Relaxed structures: F-43m ZnSe(100) on I-4 Hg2GeSe4(001)

4 cells of ZnSe(100) on 2 of Hg2GeSe4(001), with [010] along [010]; the film is strained by +1.5% and +1.5% in the plane and −1.6% along its normal. The learned potential PET-MAD placed the film on the substrate, for up to three pairs of terminations. DFT then relaxed up to 6 Å on each side of the interface, with the rest of the substrate held and the rest of the film rigid, and the same atoms of each slab alone.

The interface (8 Ge, 16 Hg, 60 Se and 28 Zn atoms), relaxed in r2SCAN+rVV10:
112
Lattice="0 5.7278 0 -11.4556 0 0 0 0 53.76" pbc="T T F"
Hg -2.869 0 6.997
Se -10.265 1.366 7.122
Se -6.923 4.375 7.117
Se -4.727 1.613 7.246
Se -1.006 4.122 7.249
Hg -8.589 2.868 8.479
Ge -11.277 0.021 8.685
Ge -5.908 5.713 8.683
Hg -2.868 2.866 8.987
Se -1.426 1.017 10.203
Se -7.272 1.161 10.206
Se -9.914 4.573 10.204
Se -4.305 4.714 10.201
Hg -5.728 2.864 11.537
Hg 0 2.864 11.537
Se -9.679 1.368 12.877
Se -3.952 1.368 12.877
Se -7.504 4.359 12.877
Se -1.776 4.359 12.877
Hg -5.728 0 14.37
Hg 0 0 14.37
Ge -8.592 2.864 14.37
Ge -2.864 2.864 14.37
Se -7.096 1.776 15.864
Se -1.368 1.776 15.864
Se -10.087 3.952 15.864
Se -4.359 3.952 15.864
Hg -8.592 0 17.203
Hg -2.864 0 17.203
Se -10.368 1.496 18.542
Se -4.64 1.496 18.542
Se -6.815 4.232 18.542
Se -1.088 4.232 18.542
Ge -5.728 0 20.036
Ge 0 0 20.036
Hg -8.592 2.864 20.036
Hg -2.864 2.864 20.036
Se -7.223 1.088 21.529
Se -1.496 1.088 21.529
Se -9.96 4.64 21.529
Se -4.232 4.64 21.529
Hg -5.707 2.845 22.864
Hg -0.021 2.882 22.863
Se -9.674 1.374 24.177
Se -3.94 1.418 24.221
Se -7.512 4.348 24.181
Se -1.792 4.302 24.222
Hg -0.124 0.196 25.575
Hg -5.605 5.528 25.579
Ge -8.594 2.86 25.691
Ge -2.867 2.86 25.806
Se -7.102 1.607 27.06
Se -10.092 4.107 27.058
Se -1.672 1.417 27.275
Se -4.062 4.299 27.278
Zn -5.543 2.852 28.664
Zn -0.193 2.86 28.665
Hg -8.597 5.718 28.697
Se -4.201 1.289 29.813
Se -1.536 4.422 29.815
Se -10.18 1.507 30.032
Se -7.013 4.203 30.032
Zn -2.868 2.855 31.176
Zn -5.609 0.089 31.35
Zn -8.596 2.854 31.378
Zn -0.128 5.621 31.351
Se -7.159 1.411 32.709
Se -1.473 1.442 32.682
Se -10.033 4.298 32.709
Se -4.264 4.267 32.682
Zn -0.022 2.837 34.078
Zn -5.713 2.872 34.078
Zn -8.596 5.718 34.101
Zn -2.868 5.718 34.078
Se -10.027 1.422 35.464
Se -4.299 1.422 35.464
Se -7.163 4.286 35.464
Se -1.435 4.286 35.464
Zn -8.595 2.854 36.852
Zn -2.868 2.854 36.852
Zn -5.731 5.718 36.852
Zn -0.004 5.718 36.852
Se -7.163 1.422 38.24
Se -1.435 1.422 38.24
Se -10.027 4.286 38.24
Se -4.299 4.286 38.24
Zn -5.731 2.854 39.628
Zn -0.004 2.854 39.628
Zn -8.595 5.718 39.628
Zn -2.868 5.718 39.628
Se -10.027 1.422 41.016
Se -4.299 1.422 41.016
Se -7.163 4.286 41.016
Se -1.435 4.286 41.016
Zn -8.595 2.854 42.404
Zn -2.868 2.854 42.404
Zn -5.731 5.718 42.404
Zn -0.004 5.718 42.404
Se -7.171 1.432 43.791
Se -1.444 1.432 43.791
Se -10.019 4.278 43.791
Se -4.291 4.278 43.791
Zn -5.732 2.856 45.199
Zn -0.004 2.856 45.199
Zn -8.596 5.719 45.196
Zn -2.868 5.719 45.196
Se -10.179 1.272 46.635
Se -4.451 1.272 46.635
Se -7.008 4.446 46.634
Se -1.28 4.446 46.634
Zn -8.592 2.859 46.739
Zn -2.864 2.859 46.739

The strained slab of F-43m ZnSe(100) alone (28 Se and 28 Zn atoms), relaxed in r2SCAN+rVV10:
56
Lattice="0 5.7278 0 -11.4556 0 0 0 0 30.24" pbc="T T F"
Zn -5.736 2.857 6.624
Zn -0.006 2.856 6.624
Se -9.876 1.269 6.727
Se -4.149 1.27 6.726
Se -7.32 4.444 6.728
Se -1.591 4.443 6.727
Zn -8.596 2.854 8.162
Zn -2.868 2.854 8.163
Zn -5.731 5.718 8.165
Zn -0.004 5.717 8.165
Se -7.154 1.433 9.573
Se -1.426 1.432 9.573
Se -10.038 4.275 9.573
Se -4.31 4.275 9.573
Zn -8.595 5.717 10.947
Zn -2.868 5.717 10.947
Zn -5.731 2.853 10.966
Zn -0.004 2.853 10.966
Se -10.03 1.419 12.341
Se -4.302 1.419 12.341
Se -7.166 4.283 12.341
Se -1.438 4.283 12.341
Zn -8.598 2.851 13.73
Zn -2.87 2.851 13.73
Zn -5.734 5.715 13.73
Zn -0.006 5.715 13.73
Se -7.166 1.419 15.118
Se -1.438 1.419 15.118
Se -10.03 4.283 15.118
Se -4.302 4.283 15.118
Zn -5.734 2.851 16.506
Zn -0.006 2.851 16.506
Zn -8.598 5.715 16.506
Zn -2.87 5.715 16.506
Se -10.03 1.419 17.894
Se -4.302 1.419 17.894
Se -7.166 4.283 17.894
Se -1.438 4.283 17.894
Zn -8.598 2.851 19.282
Zn -2.87 2.851 19.282
Zn -5.734 5.715 19.282
Zn -0.006 5.715 19.282
Se -7.174 1.428 20.669
Se -1.446 1.428 20.669
Se -10.022 4.275 20.669
Se -4.294 4.275 20.669
Zn -5.735 2.853 22.077
Zn -0.007 2.853 22.077
Zn -8.599 5.716 22.074
Zn -2.871 5.716 22.074
Se -10.181 1.268 23.512
Se -4.454 1.268 23.512
Se -7.011 4.443 23.512
Se -1.283 4.443 23.512
Zn -8.595 2.856 23.616
Zn -2.867 2.856 23.616

The interface (8 Ge, 16 Hg, 60 Se and 28 Zn atoms), relaxed in r2SCAN+rVV10:
112
Lattice="0 5.7278 0 -11.4556 0 0 0 0 56" pbc="T T F"
Hg -2.869 0 6.735
Se -10.265 1.366 6.86
Se -6.923 4.375 6.855
Se -4.727 1.613 6.984
Se -1.006 4.122 6.987
Hg -8.589 2.868 8.218
Ge -11.277 0.021 8.424
Ge -5.908 5.713 8.421
Hg -2.868 2.866 8.726
Se -1.426 1.017 9.941
Se -7.272 1.161 9.944
Se -9.914 4.573 9.942
Se -4.305 4.714 9.94
Hg -5.728 2.864 11.276
Hg 0 2.864 11.276
Se -9.679 1.368 12.615
Se -3.952 1.368 12.615
Se -7.504 4.359 12.615
Se -1.776 4.359 12.615
Hg -5.728 0 14.108
Hg 0 0 14.108
Ge -8.592 2.864 14.108
Ge -2.864 2.864 14.108
Se -7.096 1.776 15.602
Se -1.368 1.776 15.602
Se -10.087 3.952 15.602
Se -4.359 3.952 15.602
Hg -8.592 0 16.941
Hg -2.864 0 16.941
Se -10.368 1.496 18.28
Se -4.64 1.496 18.28
Se -6.815 4.232 18.28
Se -1.088 4.232 18.28
Ge -5.728 0 19.774
Ge 0 0 19.774
Hg -8.592 2.864 19.774
Hg -2.864 2.864 19.774
Se -7.223 1.088 21.268
Se -1.496 1.088 21.268
Se -9.96 4.64 21.268
Se -4.232 4.64 21.268
Hg -11.444 2.858 22.596
Hg -5.747 2.879 22.594
Se -3.938 1.427 23.887
Se -1.808 4.294 23.898
Se -7.479 4.416 23.949
Se -9.704 1.324 23.951
Hg -0.308 0.135 25.374
Ge -8.586 2.869 25.351
Hg -5.445 5.609 25.389
Ge -2.884 2.857 25.511
Se -10.185 3.876 26.85
Se -6.997 1.886 26.888
Se -1.509 1.716 27.009
Se -4.227 4.031 27.011
Hg -8.643 0.053 27.272
Se -4.577 0.982 29.333
Se -10.473 1.228 29.422
Zn -3.508 2.079 31.029
Zn -9.171 2.074 31.118
Zn -11.359 5.639 31.094
Zn -5.601 5.641 31.068
Se -7.415 0.986 32.372
Se -1.716 1.01 32.351
Se -10.277 3.882 32.378
Se -4.554 3.859 32.369
Zn -6.013 2.466 33.766
Zn -0.311 2.462 33.751
Zn -8.849 5.3 33.791
Zn -3.116 5.294 33.762
Se -10.306 1.025 35.137
Se -4.57 1.011 35.138
Se -7.431 3.874 35.163
Se -1.705 3.879 35.16
Zn -8.866 2.446 36.532
Zn -3.139 2.446 36.532
Zn -6.002 5.31 36.532
Zn -0.275 5.31 36.532
Se -7.434 1.014 37.92
Se -1.707 1.014 37.92
Se -10.298 3.878 37.92
Se -4.571 3.878 37.92
Zn -6.002 2.446 39.309
Zn -0.275 2.446 39.309
Zn -8.866 5.31 39.309
Zn -3.139 5.31 39.309
Se -10.298 1.014 40.697
Se -4.571 1.014 40.697
Se -7.434 3.878 40.697
Se -1.707 3.878 40.697
Zn -8.866 2.446 42.085
Zn -3.139 2.446 42.085
Zn -6.002 5.31 42.085
Zn -0.275 5.31 42.085
Se -7.434 1.014 43.473
Se -1.707 1.014 43.473
Se -10.298 3.878 43.473
Se -4.571 3.878 43.473
Zn -5.989 2.462 44.856
Zn -0.261 2.462 44.856
Zn -8.882 5.295 44.857
Zn -3.154 5.295 44.857
Se -10.299 1.016 46.262
Se -4.571 1.016 46.262
Se -7.433 3.881 46.264
Se -1.706 3.881 46.264
Zn -8.51 2.091 47.55
Zn -2.782 2.091 47.55
Zn -6.363 5.674 47.55
Zn -0.635 5.674 47.55
Se -7.436 1.02 49.266
Se -1.709 1.02 49.266

The strained slab of F-43m ZnSe(100) alone (28 Se and 28 Zn atoms), relaxed in r2SCAN+rVV10:
56
Lattice="0 5.7278 0 -11.4556 0 0 0 0 33.6" pbc="T T F"
Se -10.307 1.022 6.846
Se -4.569 1.016 6.845
Zn -9.23 2.088 8.562
Zn -3.501 2.091 8.562
Zn -11.373 5.673 8.561
Zn -5.643 5.674 8.561
Se -10.304 3.879 9.849
Se -4.577 3.879 9.849
Se -7.438 1.015 9.851
Se -1.712 1.015 9.85
Zn -6.028 2.468 11.257
Zn -0.301 2.467 11.257
Zn -8.85 5.288 11.254
Zn -3.122 5.289 11.254
Se -10.303 1.014 12.623
Se -4.576 1.014 12.623
Se -7.441 3.878 12.653
Se -1.712 3.878 12.653
Zn -8.872 2.446 14.021
Zn -3.145 2.446 14.021
Zn -6.008 5.309 14.021
Zn -0.281 5.309 14.021
Se -7.44 1.014 15.409
Se -1.713 1.014 15.409
Se -10.304 3.877 15.409
Se -4.577 3.877 15.409
Zn -6.008 2.446 16.798
Zn -0.281 2.446 16.798
Zn -8.872 5.309 16.798
Zn -3.145 5.309 16.798
Se -10.304 1.014 18.186
Se -4.577 1.014 18.186
Se -7.44 3.877 18.186
Se -1.713 3.877 18.186
Zn -8.872 2.446 19.574
Zn -3.145 2.446 19.574
Zn -6.008 5.309 19.574
Zn -0.281 5.309 19.574
Se -7.44 1.014 20.962
Se -1.713 1.014 20.962
Se -10.304 3.877 20.962
Se -4.577 3.877 20.962
Zn -5.995 2.461 22.345
Zn -0.267 2.461 22.345
Zn -8.888 5.294 22.347
Zn -3.16 5.294 22.347
Se -10.305 1.016 23.751
Se -4.578 1.016 23.751
Se -7.44 3.88 23.753
Se -1.712 3.88 23.753
Zn -8.516 2.091 25.039
Zn -2.788 2.091 25.039
Zn -6.369 5.673 25.04
Zn -0.641 5.673 25.04
Se -7.442 1.019 26.755
Se -1.715 1.019 26.755
